Relaxed structures from a DFT study of CH adsorbed on Si/Ti-terminated C54-TiSi2(131) (axes a < b < c)

They can include metastable forms and reference structures, such as a clean host or a free molecule. Learned potentials proposed many of the starting structures, and made any amorphous part.

A slab (CHSi48Ti24), relaxed in rev-vdW-DF2 with the first 36 atoms held:
74
Lattice="11.2998 0 0 -0.3276 9.7828 0 0 0 22.5" pbc="T T F"
Ti 2.534 0.134 6.02
Si -0.004 1.211 6
Si 8.731 2.317 6.04
Ti 6.192 3.394 6.02
Si 3.653 4.472 6
Si 1.088 5.578 6.04
Ti 9.849 6.655 6.02
Si 7.311 7.733 6
Si 4.746 8.839 6.04
Si 6.667 0.95 6.576
Si 4.103 2.057 6.615
Ti 1.564 3.134 6.596
Si 10.325 4.211 6.576
Si 7.76 5.317 6.615
Ti 5.221 6.395 6.596
Si 2.682 7.472 6.576
Si 0.117 8.578 6.615
Ti 8.879 9.656 6.596
Si 4.083 0.167 8.302
Si 1.518 1.274 8.342
Ti 10.279 2.351 8.322
Si 7.74 3.428 8.302
Si 5.175 4.535 8.342
Ti 2.636 5.612 8.322
Si 0.098 6.689 8.302
Si 8.832 7.796 8.342
Ti 6.294 8.873 8.322
Si 8.189 1.013 8.918
Ti 5.651 2.09 8.898
Si 3.112 3.168 8.878
Si 0.547 4.274 8.918
Ti 9.308 5.351 8.898
Si 6.769 6.428 8.878
Si 4.204 7.535 8.918
Ti 1.666 8.612 8.898
Si 10.427 9.69 8.878
Si 0.502 2.382 10.591
Si 4.17 5.644 10.643
Si 7.84 8.922 10.615
Si 5.597 0.266 10.684
Ti 3.043 1.312 10.668
Si 9.234 3.524 10.673
Ti 6.693 4.592 10.684
Si 1.622 6.777 10.686
Ti 10.379 7.848 10.681
Ti 9.719 1.059 11.241
Si 7.217 2.155 11.18
Ti 2.074 4.298 11.225
Si 10.88 5.397 11.169
Ti 5.752 7.586 11.19
Si 3.243 8.647 11.185
Si 0.944 0.001 11.314
Si 4.601 3.246 11.252
Si 8.284 6.53 11.258
Ti 7.144 0.295 12.882
Si 4.671 1.297 12.942
Si 1.924 2.348 12.928
Ti 10.774 3.518 12.87
Si 8.334 4.563 12.939
Si 5.869 5.804 12.903
Ti 3.222 6.735 12.916
Si 9.322 8.976 12.95
Si 0.728 7.788 12.952
Ti 6.163 3.318 13.437
Ti 9.865 6.528 13.427
Si 8.687 2.178 13.525
Si 7.301 7.665 13.548
Si 4.77 8.657 13.476
Ti 2.249 9.742 13.467
Si 11.226 1.052 13.564
Si 3.107 4.242 13.65
Si 1.004 5.419 13.574
C 4.721 5.002 14.13
H 4.857 5.291 15.184

A slab (CHSi48Ti24), relaxed in rev-vdW-DF2 with the first 36 atoms held:
74
Lattice="11.2998 0 0 -0.3276 9.7828 0 0 0 22.5" pbc="T T F"
Ti 2.534 0.134 6.02
Si -0.004 1.211 6
Si 8.731 2.317 6.04
Ti 6.192 3.394 6.02
Si 3.653 4.472 6
Si 1.088 5.578 6.04
Ti 9.849 6.655 6.02
Si 7.311 7.733 6
Si 4.746 8.839 6.04
Si 6.667 0.95 6.576
Si 4.103 2.057 6.615
Ti 1.564 3.134 6.596
Si 10.325 4.211 6.576
Si 7.76 5.317 6.615
Ti 5.221 6.395 6.596
Si 2.682 7.472 6.576
Si 0.117 8.578 6.615
Ti 8.879 9.656 6.596
Si 4.083 0.167 8.302
Si 1.518 1.274 8.342
Ti 10.279 2.351 8.322
Si 7.74 3.428 8.302
Si 5.175 4.535 8.342
Ti 2.636 5.612 8.322
Si 0.098 6.689 8.302
Si 8.832 7.796 8.342
Ti 6.294 8.873 8.322
Si 8.189 1.013 8.918
Ti 5.651 2.09 8.898
Si 3.112 3.168 8.878
Si 0.547 4.274 8.918
Ti 9.308 5.351 8.898
Si 6.769 6.428 8.878
Si 4.204 7.535 8.918
Ti 1.666 8.612 8.898
Si 10.427 9.69 8.878
Si 0.517 2.381 10.613
Si 4.164 5.647 10.627
Si 7.828 8.917 10.621
Si 5.603 0.248 10.663
Ti 3.038 1.321 10.659
Si 9.261 3.518 10.666
Ti 6.701 4.592 10.675
Si 1.611 6.776 10.678
Ti 10.356 7.849 10.676
Ti 9.721 1.053 11.246
Si 7.228 2.145 11.2
Ti 2.08 4.3 11.218
Si 10.88 5.415 11.18
Ti 5.735 7.551 11.221
Si 3.237 8.663 11.186
Si 4.596 3.264 11.269
Si 8.256 6.53 11.283
Si 0.62 9.782 11.283
Si 4.62 1.275 12.807
Ti 10.821 3.544 12.865
Si 8.323 4.556 12.877
Ti 3.147 6.788 12.881
Si 0.691 7.797 12.902
Si 9.323 8.957 12.939
Ti 7.13 0.324 13.003
Si 2.001 2.467 12.994
Si 5.636 5.707 12.988
Si 0.022 1.041 13.481
Ti 6.231 3.156 13.498
Si 3.625 4.311 13.524
Si 1.102 5.369 13.53
Ti 9.858 6.521 13.46
Si 7.266 7.557 13.492
Si 4.742 8.626 13.523
Ti 2.221 9.771 13.454
Si 8.891 2.199 13.628
C 7.388 1.728 14.543
H 7.317 1.546 15.626

A slab (CHSi48Ti24), relaxed in rev-vdW-DF2 with the first 36 atoms held:
74
Lattice="11.2998 0 0 -0.3276 9.7828 0 0 0 22.5" pbc="T T F"
Ti 2.534 0.134 6.02
Si -0.004 1.211 6
Si 8.731 2.317 6.04
Ti 6.192 3.394 6.02
Si 3.653 4.472 6
Si 1.088 5.578 6.04
Ti 9.849 6.655 6.02
Si 7.311 7.733 6
Si 4.746 8.839 6.04
Si 6.667 0.95 6.576
Si 4.103 2.057 6.615
Ti 1.564 3.134 6.596
Si 10.325 4.211 6.576
Si 7.76 5.317 6.615
Ti 5.221 6.395 6.596
Si 2.682 7.472 6.576
Si 0.117 8.578 6.615
Ti 8.879 9.656 6.596
Si 4.083 0.167 8.302
Si 1.518 1.274 8.342
Ti 10.279 2.351 8.322
Si 7.74 3.428 8.302
Si 5.175 4.535 8.342
Ti 2.636 5.612 8.322
Si 0.098 6.689 8.302
Si 8.832 7.796 8.342
Ti 6.294 8.873 8.322
Si 8.189 1.013 8.918
Ti 5.651 2.09 8.898
Si 3.112 3.168 8.878
Si 0.547 4.274 8.918
Ti 9.308 5.351 8.898
Si 6.769 6.428 8.878
Si 4.204 7.535 8.918
Ti 1.666 8.612 8.898
Si 10.427 9.69 8.878
Si 0.519 2.397 10.617
Si 7.834 8.914 10.623
Si 5.606 0.258 10.675
Ti 3.048 1.317 10.666
Si 9.25 3.513 10.669
Ti 6.702 4.578 10.664
Si 4.167 5.644 10.65
Si 1.602 6.779 10.681
Ti 10.361 7.848 10.689
Ti 9.731 1.046 11.209
Si 7.227 2.142 11.184
Si 4.624 3.24 11.22
Si 10.858 5.399 11.164
Ti 5.755 7.565 11.212
Si 3.256 8.661 11.188
Si 0.947 0.011 11.268
Ti 2.073 4.32 11.284
Si 8.253 6.524 11.279
Ti 7.13 0.28 12.889
Si 4.665 1.29 12.902
Si 1.99 2.433 12.931
Ti 10.788 3.534 12.878
Si 8.33 4.546 12.895
Si 5.667 5.7 12.922
Ti 3.128 6.797 12.936
Si 0.682 7.808 12.875
Si 9.293 9.001 12.972
Ti 6.201 3.26 13.435
Ti 9.847 6.527 13.428
Ti 2.224 9.78 13.446
Si 11.258 1.052 13.483
Si 8.74 2.118 13.522
Si 7.29 7.577 13.48
Si 4.743 8.64 13.507
Si 3.672 4.197 13.627
Si 1.016 5.392 13.683
C 2.674 5.464 14.562
H 2.856 5.788 15.595

A slab (CHSi48Ti24), relaxed in rev-vdW-DF2 with the first 36 atoms held:
74
Lattice="11.2998 0 0 -0.3276 9.7828 0 0 0 22.5" pbc="T T F"
Ti 2.534 0.134 6.02
Si -0.004 1.211 6
Si 8.731 2.317 6.04
Ti 6.192 3.394 6.02
Si 3.653 4.472 6
Si 1.088 5.578 6.04
Ti 9.849 6.655 6.02
Si 7.311 7.733 6
Si 4.746 8.839 6.04
Si 6.667 0.95 6.576
Si 4.103 2.057 6.615
Ti 1.564 3.134 6.596
Si 10.325 4.211 6.576
Si 7.76 5.317 6.615
Ti 5.221 6.395 6.596
Si 2.682 7.472 6.576
Si 0.117 8.578 6.615
Ti 8.879 9.656 6.596
Si 4.083 0.167 8.302
Si 1.518 1.274 8.342
Ti 10.279 2.351 8.322
Si 7.74 3.428 8.302
Si 5.175 4.535 8.342
Ti 2.636 5.612 8.322
Si 0.098 6.689 8.302
Si 8.832 7.796 8.342
Ti 6.294 8.873 8.322
Si 8.189 1.013 8.918
Ti 5.651 2.09 8.898
Si 3.112 3.168 8.878
Si 0.547 4.274 8.918
Ti 9.308 5.351 8.898
Si 6.769 6.428 8.878
Si 4.204 7.535 8.918
Ti 1.666 8.612 8.898
Si 10.427 9.69 8.878
Si 0.523 2.378 10.626
Si 9.29 3.487 10.616
Si 4.164 5.647 10.591
Si 7.834 8.916 10.613
Si 5.598 0.265 10.687
Ti 3.044 1.319 10.675
Ti 6.7 4.577 10.678
Si 1.612 6.791 10.701
Ti 10.373 7.854 10.671
Si 7.222 2.143 11.198
Ti 2.086 4.311 11.248
Si 10.892 5.406 11.17
Si 8.284 6.514 11.228
Ti 5.741 7.566 11.204
Si 3.242 8.668 11.194
Ti 9.713 1.051 11.269
Si 4.598 3.248 11.281
Si 0.621 9.779 11.3
Ti 7.138 0.283 12.914
Si 4.682 1.286 12.945
Ti 10.796 3.545 12.88
Si 8.334 4.55 12.92
Si 5.652 5.72 12.928
Ti 3.171 6.789 12.892
Si 1.99 2.447 12.96
Si 0.694 7.799 12.97
Si 9.364 8.975 13.006
Ti 6.198 3.296 13.42
Ti 9.818 6.499 13.393
Si 7.304 7.585 13.399
Si -0.025 1.083 13.537
Si 3.645 4.307 13.505
Si 1.047 5.427 13.534
Si 4.732 8.652 13.522
Ti 2.224 9.782 13.47
Si 8.709 2.169 13.596
C 7.362 5.781 14.152
H 7.307 5.634 15.242

A slab (CHSi48Ti24), relaxed in rev-vdW-DF2 with the first 36 atoms held:
74
Lattice="11.2998 0 0 -0.3276 9.7828 0 0 0 22.5" pbc="T T F"
Ti 2.534 0.134 6.02
Si -0.004 1.211 6
Si 8.731 2.317 6.04
Ti 6.192 3.394 6.02
Si 3.653 4.472 6
Si 1.088 5.578 6.04
Ti 9.849 6.655 6.02
Si 7.311 7.733 6
Si 4.746 8.839 6.04
Si 6.667 0.95 6.576
Si 4.103 2.057 6.615
Ti 1.564 3.134 6.596
Si 10.325 4.211 6.576
Si 7.76 5.317 6.615
Ti 5.221 6.395 6.596
Si 2.682 7.472 6.576
Si 0.117 8.578 6.615
Ti 8.879 9.656 6.596
Si 4.083 0.167 8.302
Si 1.518 1.274 8.342
Ti 10.279 2.351 8.322
Si 7.74 3.428 8.302
Si 5.175 4.535 8.342
Ti 2.636 5.612 8.322
Si 0.098 6.689 8.302
Si 8.832 7.796 8.342
Ti 6.294 8.873 8.322
Si 8.189 1.013 8.918
Ti 5.651 2.09 8.898
Si 3.112 3.168 8.878
Si 0.547 4.274 8.918
Ti 9.308 5.351 8.898
Si 6.769 6.428 8.878
Si 4.204 7.535 8.918
Ti 1.666 8.612 8.898
Si 10.427 9.69 8.878
Si 4.182 5.654 10.63
Ti 10.383 7.832 10.641
Si 7.811 8.963 10.602
Si 5.574 0.265 10.693
Ti 3.034 1.334 10.703
Si 0.506 2.394 10.651
Si 9.27 3.491 10.661
Ti 6.7 4.577 10.674
Si 1.62 6.769 10.675
Ti 9.72 1.052 11.246
Si 7.23 2.115 11.191
Ti 2.099 4.303 11.218
Si 10.884 5.398 11.201
Si 8.245 6.627 11.185
Ti 5.747 7.581 11.23
Si 3.23 8.668 11.2
Si 4.608 3.26 11.308
Si 0.61 9.778 11.269
Si 8.309 4.729 12.631
Ti 7.121 0.226 12.894
Ti 10.677 3.517 12.94
Ti 3.134 6.769 12.893
Si 0.68 7.809 12.894
Si 9.308 8.921 12.901
Si 4.683 1.306 12.973
Si 1.919 2.487 13.012
Si 5.622 5.724 12.982
Ti 6.347 3.261 13.429
Ti 9.884 6.527 13.446
Ti 2.529 0.012 13.456
Si 11.252 1.002 13.542
Si 3.643 4.277 13.529
Si 1.07 5.313 13.516
Si 7.292 7.509 13.527
Si 4.705 8.644 13.518
Si 8.876 1.781 13.79
C 8.544 3.621 14.098
H 8.615 4.021 15.122
